Relaxed structures: Fm-3m LaH2(111) on Fddd TiSi2(001)

4 cells of LaH2(111) on 3 of TiSi2(001), with [1-10] along [010]; the film is strained by +3.5% and +2.9% in the plane and −0.8% along its normal. The learned potential PET-MAD placed the film on the substrate, for up to three pairs of terminations. DFT then relaxed up to 6 Å on each side of the interface, with the rest of the substrate held and the rest of the film rigid, and the same atoms of each slab alone.

The interface (32 H, 16 La, 36 Si and 18 Ti atoms), relaxed in r2SCAN+rVV10:
102
Lattice="7.1139 4.1312 0 -7.1555 4.1312 0 0 0 38.4" pbc="T T F"
Ti -2.403 4.13 7.335
Ti 2.353 4.13 7.335
Ti 7.11 4.13 7.335
Si -2.375 1.488 7.357
Si 2.381 1.488 7.357
Si -0.024 2.642 7.359
Si -0.018 5.619 7.357
Si -2.423 6.773 7.359
Si 2.333 6.773 7.359
Ti -4.778 4.131 9.438
Ti -0.022 4.131 9.438
Ti 4.735 4.131 9.438
Si 0.021 1.376 9.465
Si -2.422 2.752 9.464
Si 2.334 2.752 9.464
Si -2.378 5.507 9.465
Si 2.378 5.507 9.465
Si -0.065 6.883 9.464
Ti -1.2 2.065 11.573
Ti 3.556 2.065 11.573
Si -3.562 3.47 11.57
Si 1.195 3.47 11.57
Si 5.951 3.47 11.57
Si -5.997 4.792 11.57
Si -1.241 4.792 11.57
Si 3.515 4.792 11.57
Ti 1.157 6.197 11.573
Ti 1.168 2.07 13.702
Si -5.927 3.457 13.726
Si -1.168 3.454 13.686
Si 3.551 3.464 13.676
Si -3.636 4.805 13.685
Si 1.129 4.798 13.696
Si 5.916 4.794 13.683
Ti -1.213 6.192 13.666
Ti 3.525 6.195 13.691
Si 4.722 2.77 15.75
Si -2.341 1.367 15.799
Ti -2.416 4.086 15.783
Ti 2.365 4.178 15.837
Si -0.017 5.498 15.825
Ti -0.002 0.02 15.857
Si 2.386 1.418 15.856
Si -0.038 2.719 15.918
Si 2.307 6.86 15.913
Si -2.363 5.582 17.714
Si -2.608 2.583 17.868
Si 2.264 2.807 17.913
Ti 4.773 4.033 17.93
Si 0.163 6.796 17.896
Ti -0.148 4.151 18.037
Si -0.006 1.397 18.136
Ti -4.72 4.252 18.061
Si 2.337 5.297 18.421
H 5.335 3.549 19.726
H -0.863 3.751 19.825
H -4.705 4.898 19.9
La -2.393 1.5 20.653
La 1.28 3.098 20.719
La -2.403 5.484 20.652
La 1.104 7.23 20.765
H -0.037 1.178 21.506
H 3.614 3.312 21.494
H -3.588 3.467 21.494
H -0.15 5.315 21.528
H 2.36 5.457 22.168
H 1.135 3.288 23.222
H -2.432 5.403 23.186
H 4.754 5.412 23.193
H 1.097 7.493 23.247
La -0.031 1.255 23.925
La -3.627 3.321 23.894
La 3.526 3.365 23.897
La -0.028 5.371 23.917
H -1.234 3.328 24.703
H -4.811 5.394 24.703
H 2.323 5.394 24.703
H -1.254 7.459 24.703
H -0.035 1.265 26.368
H -3.613 3.331 26.368
H 3.522 3.331 26.368
H -0.056 5.396 26.368
La -1.232 3.329 27.154
La -4.81 5.394 27.154
La 2.325 5.394 27.154
La -1.253 7.46 27.154
H 1.144 3.327 27.953
H -2.433 5.392 27.953
H 4.701 5.392 27.953
H 1.123 7.458 27.953
H -1.235 3.321 29.648
H -4.813 5.387 29.648
H 2.322 5.387 29.648
H -1.256 7.452 29.648
La 1.149 3.321 30.296
La -2.429 5.387 30.296
La 4.706 5.387 30.296
La 1.128 7.452 30.296
H -0.034 1.252 31.143
H -3.612 3.318 31.143
H 3.523 3.318 31.143
H -0.055 5.383 31.143

The strained slab of Fm-3m LaH2(111) alone (32 H and 16 La atoms), relaxed in r2SCAN+rVV10:
48
Lattice="7.1139 4.1312 0 -7.1555 4.1312 0 0 0 25.6" pbc="T T F"
H 2.336 1.397 7.202
H -1.242 3.463 7.203
H 5.893 3.463 7.202
H 2.315 5.529 7.202
La 1.138 3.461 8.069
La -2.44 5.527 8.07
La 4.695 5.527 8.07
La 1.117 7.592 8.069
H -0.035 1.391 8.7
H -3.613 3.457 8.7
H 3.522 3.457 8.7
H -0.056 5.522 8.7
H -2.413 1.393 10.406
H -5.991 3.458 10.406
H 1.144 3.458 10.406
H -2.434 5.524 10.406
La -0.027 1.389 11.172
La -3.604 3.455 11.172
La 3.531 3.454 11.172
La -0.047 5.52 11.172
H 2.341 1.386 11.965
H -1.237 3.451 11.965
H 5.898 3.451 11.965
H 2.32 5.517 11.965
H -0.038 1.389 13.63
H -3.616 3.454 13.63
H 3.519 3.454 13.63
H -0.059 5.52 13.63
La 2.342 1.387 14.416
La -1.236 3.452 14.416
La 5.899 3.452 14.416
La 2.321 5.518 14.416
H 1.141 3.45 15.215
H -2.437 5.516 15.215
H 4.698 5.516 15.215
H 1.12 7.581 15.215
H 2.34 1.379 16.91
H -1.238 3.444 16.91
H 5.896 3.444 16.91
H 2.319 5.51 16.91
La 1.146 3.445 17.558
La -2.432 5.51 17.558
La 4.703 5.51 17.558
La 1.125 7.576 17.558
H -0.037 1.376 18.405
H -3.615 3.441 18.405
H 3.52 3.441 18.405
H -0.058 5.507 18.405
